Relaxed structures: In0.9375Al0.0625As0.875Sb0.125/InAs0.75Sb0.25 on GaSb(001)

Each layer is strained to the substrate's lattice, and an alloy is one quasirandom cell.

A superlattice of the two layers (AlAs40In47Sb8), relaxed in r2SCAN:
96
Lattice="8.6394 0 0 0 8.6394 0 0 0 37.2251" pbc="T T T"
In 0.034 0.001 0.735
In 4.279 0.081 0.82
In 4.324 4.231 0.819
In 8.635 4.315 0.769
As 6.498 0.012 2.233
As 2.133 0.014 2.329
As 2.157 4.305 2.33
As 6.484 4.305 2.331
In 6.492 2.11 3.808
In 2.181 6.488 3.84
In 6.454 6.527 3.788
In 2.149 2.151 3.862
As 4.342 2.034 5.348
As 8.618 2.142 5.349
As 8.616 6.5 5.303
As 4.34 6.596 5.389
In 4.398 4.293 6.736
Al 4.33 0.02 6.816
In 8.54 4.334 6.794
In 8.637 8.628 6.871
As 2.289 0.03 8.26
As 6.357 0.019 8.264
Sb 2.173 4.308 8.375
As 6.446 4.297 8.365
In 6.372 6.505 9.8
In 6.454 2.129 9.889
In 2.288 6.613 9.896
In 2.184 2.045 9.98
As 8.615 2.115 11.443
Sb 8.622 6.515 11.435
As 4.345 2.138 11.487
As 4.358 6.497 11.49
In 4.362 -0.001 13.025
In 0.006 4.229 13.029
In 4.319 4.316 12.992
In 8.602 0.082 13.104
As 2.184 0.012 14.521
As 2.174 4.305 14.546
As 6.471 4.306 14.543
As 6.458 0.014 14.619
In 2.157 6.5 16.045
In 2.201 2.137 16.065
In 6.446 2.181 16.11
In 6.485 6.46 16.089
As 0.02 2.141 17.546
As 4.307 2.149 17.645
As 0.018 6.498 17.596
As 4.304 6.494 17.596
In 0.078 4.293 19.046
In 8.633 0.029 19.128
In 4.24 4.336 19.108
In 4.33 8.626 19.182
As 2.139 0.019 20.662
As 6.506 0.026 20.713
As 2.133 4.297 20.67
Sb 6.504 4.306 20.718
In 2.081 6.481 22.14
In 2.153 2.154 22.229
In 6.593 6.577 22.304
In 6.483 2.077 22.384
As 0.055 2.145 23.842
As 4.263 2.142 23.834
As 0.077 6.494 23.845
Sb 4.278 6.49 23.832
In 0.104 0.002 25.384
In 4.226 4.227 25.444
In 0.089 4.316 25.367
In 4.21 0.086 25.464
As 2.137 0.014 27.044
Sb 6.495 0.014 27.041
As 2.139 4.306 27.04
Sb 6.495 4.305 27.046
In 2.148 2.148 28.58
In 2.158 6.493 28.562
In 6.487 2.157 28.789
In 6.474 6.482 28.766
As 0.063 2.138 30.188
As 4.256 2.139 30.2
As 0.058 6.503 30.191
As 4.254 6.503 30.196
In 0.028 0.017 31.749
In 0.105 4.307 31.656
In 4.204 4.323 31.685
In 4.288 8.638 31.777
As 2.14 0.018 33.322
As 6.496 0.028 33.27
As 2.137 4.297 33.304
Sb 6.49 4.305 33.265
In 2.07 6.47 34.79
In 6.481 2.08 34.938
In 2.151 2.163 34.877
In 6.586 6.573 34.853
As 4.299 2.148 36.434
As 0.014 2.159 36.445
Sb 4.308 6.483 36.424
As 0.026 6.478 36.45
